Relaxed crystal structures

AlSb2S4Br (C2/m), relaxed in r2SCAN+D4:
{"group": "C2/m", "cell": {"a": 12.086, "b": 3.677, "c": 9.515, "beta": 118.4}, "sites": [["Al", "2a", 0, 0, 0], ["Sb", "4i", 0.2109, 0, 0.7622], ["S", "4i", 0.1589, 0, 0.2766], ["S", "4i", 0.3895, 0, 0.0521], ["Br", "2d", 0, 0.5, 0.5]]}

SbSBr (Pnma), relaxed in r2SCAN+D4:
{"group": "Pnma", "cell": {"a": 8.392, "b": 3.953, "c": 9.832}, "sites": [["Sb", "4c", 0.117, 0.25, 0.1333], ["S", "4c", 0.3395, 0.25, 0.4547], ["Br", "4c", 0.0145, 0.25, 0.6779]]}

SbSBr (P3m1), relaxed in r2SCAN+D4:
{"group": "P3m1", "cell": {"a": 3.943, "c": 6.341}, "sites": [["Sb", "1a", 0, 0, 0], ["S", "1b", "1/3", "2/3", 0.7829], ["Br", "1c", "2/3", "1/3", 0.3063]]}

SbSBr (Pmc21), relaxed in r2SCAN+D4:
{"group": "Pmc2_1", "cell": {"a": 3.803, "b": 10.216, "c": 8.547}, "sites": [["Sb", "2a", 0, 0.8796, 0.125], ["Sb", "2b", 0.5, 0.5493, 0.9368], ["S", "2b", 0.5, 0.7028, 0.1742], ["S", "2a", 0, 0.4247, 0.0543], ["Br", "2b", 0.5, 0.0715, 0.9986], ["Br", "2a", 0, 0.8024, 0.8389]]}

SbSF (Pmc21), relaxed in r2SCAN+D4:
{"group": "Pmc2_1", "cell": {"a": 3.638, "b": 8.32, "c": 8.537}, "sites": [["Sb", "2a", 0, 0.9435, 0.132], ["Sb", "2b", 0.5, 0.5433, 0.9775], ["S", "2b", 0.5, 0.7304, 0.2145], ["S", "2a", 0, 0.3834, 0.0962], ["F", "2b", 0.5, 0.0392, 0.01], ["F", "2a", 0, 0.8255, 0.9337]]}

SbAsS2F2 (Pmc21), relaxed in r2SCAN+D4:
{"group": "Pmc2_1", "cell": {"a": 3.479, "b": 8.385, "c": 8.399}, "sites": [["Sb", "2a", 0, 0.9385, 0.133], ["As", "2b", 0.5, 0.5447, 1.0133], ["S", "2b", 0.5, 0.7237, 0.2241], ["S", "2a", 0, 0.3941, 0.1156], ["F", "2b", 0.5, 0.0403, 0.0017], ["F", "2a", 0, 0.819, 0.9348]]}

SbSF (Cmc21), relaxed in r2SCAN+D4:
{"group": "Cmc2_1", "cell": {"a": 3.666, "b": 16.95, "c": 8.045}, "sites": [["Sb", "4a", 0, 0.233, 0], ["Sb", "4a", 0, 0.5386, 0.8511], ["S", "4a", 0, 0.632, 0.0971], ["S", "4a", 0, 0.9607, 0.9768], ["F", "4a", 0, 0.7741, 0.858], ["F", "4a", 0, 0.1702, 0.7923]]}

SbSF (Cmc21), relaxed in r2SCAN:
{"group": "Cmc2_1", "cell": {"a": 3.667, "b": 17.406, "c": 8.186}, "sites": [["Sb", "4a", 0, 0.2317, 0], ["Sb", "4a", 0, 0.5412, 0.8568], ["S", "4a", 0, 0.6328, 0.0966], ["S", "4a", 0, 0.9644, 0.9778], ["F", "4a", 0, 0.7735, 0.8634], ["F", "4a", 0, 0.1713, 0.7958]]}

SbSF (P21), relaxed in r2SCAN+D4:
{"group": "P2_1", "cell": {"a": 3.698, "b": 8.059, "c": 8.658, "beta": 101.91}, "sites": [["Sb", "2a", 0.2838, 0, 0.4648], ["Sb", "2a", 0.5418, 0.8502, 0.076], ["S", "2a", 0.6444, 0.0961, 0.2621], ["S", "2a", 0.9655, 0.9758, 0.9217], ["F", "2a", 0.7518, 0.8551, 0.5502], ["F", "2a", 0.1721, 0.7933, 0.3397]]}

BiSbS2F2 (P21), relaxed in r2SCAN+D4:
{"group": "P2_1", "cell": {"a": 3.797, "b": 7.994, "c": 8.509, "beta": 102.49}, "sites": [["Sb", "2a", 0.2907, 0, 0.456], ["Bi", "2a", 0.5406, 0.835, 0.0616], ["S", "2a", 0.6472, 0.1024, 0.2596], ["S", "2a", 0.9614, 0.983, 0.9053], ["F", "2a", 0.7343, 0.8432, 0.5292], ["F", "2a", 0.1601, 0.8003, 0.3132]]}

SbSF (Cc), relaxed in r2SCAN+D4:
{"group": "Cc", "cell": {"a": 3.694, "b": 16.956, "c": 8.061, "beta": 90.53}, "sites": [["Sb", "4a", 0.938, 0.2328, 0], ["Sb", "4a", 0.4921, 0.0383, 0.8509], ["S", "4a", 0.4818, 0.1314, 0.0963], ["S", "4a", 0.9958, 0.961, 0.9761], ["F", "4a", 0.5035, 0.2753, 0.8564], ["F", "4a", 0.985, 0.1705, 0.7933]]}

SbSCl (Pmc21), relaxed in r2SCAN+D4:
{"group": "Pmc2_1", "cell": {"a": 3.753, "b": 9.895, "c": 8.321}, "sites": [["Sb", "2a", 0, 0.8877, 0.125], ["Sb", "2b", 0.5, 0.5478, 0.9291], ["S", "2b", 0.5, 0.7043, 0.1745], ["S", "2a", 0, 0.4176, 0.0501], ["Cl", "2b", 0.5, 0.066, 1.0027], ["Cl", "2a", 0, 0.8108, 0.8494]]}

SbSCl (Pm), relaxed in r2SCAN+D4:
{"group": "Pm", "cell": {"a": 5.866, "b": 3.749, "c": 7.795, "beta": 94.49}, "sites": [["Sb", "1a", 0.97, 0, 0.521], ["Sb", "1b", -0.0482, 0.5, 0.0519], ["S", "1b", 0.1659, 0.5, 0.3503], ["S", "1a", 0.1951, 0, 0.9586], ["Cl", "1b", 0.6968, 0.5, 0.6783], ["Cl", "1a", 0.6567, 0, 0.3027]]}

BiSbS2Cl2 (Pmc21), relaxed in r2SCAN:
{"group": "Pmc2_1", "cell": {"a": 3.826, "b": 10.423, "c": 8.124}, "sites": [["Bi", "2a", 0, 0.8908, 0.125], ["Sb", "2b", 0.5, 0.5666, 0.9252], ["S", "2b", 0.5, 0.7115, 0.1772], ["S", "2a", 0, 0.4433, 0.0467], ["Cl", "2b", 0.5, 0.063, 0.9756], ["Cl", "2a", 0, 0.8101, 0.8297]]}

BiSbS2F2 (Cmc21), relaxed in r2SCAN:
{"group": "Cmc2_1", "cell": {"a": 3.721, "b": 18.856, "c": 7.412}, "sites": [["Bi", "4a", 0, 0.2375, 0], ["Sb", "4a", 0, 0.5714, 0.7451], ["S", "4a", 0, 0.6357, 0.0398], ["S", "4a", 0, 0.9928, 0.8393], ["F", "4a", 0, 0.7875, 0.8205], ["F", "4a", 0, 0.196, 0.7086]]}

BiSbS2Cl2 (Pmc21), relaxed in r2SCAN+D4:
{"group": "Pmc2_1", "cell": {"a": 3.813, "b": 10.014, "c": 8.099}, "sites": [["Bi", "2a", 0, 0.8921, 0.125], ["Sb", "2b", 0.5, 0.5573, 0.9081], ["S", "2b", 0.5, 0.7043, 0.1665], ["S", "2a", 0, 0.4297, 0.0317], ["Cl", "2b", 0.5, 0.0718, 0.9751], ["Cl", "2a", 0, 0.8123, 0.8259]]}
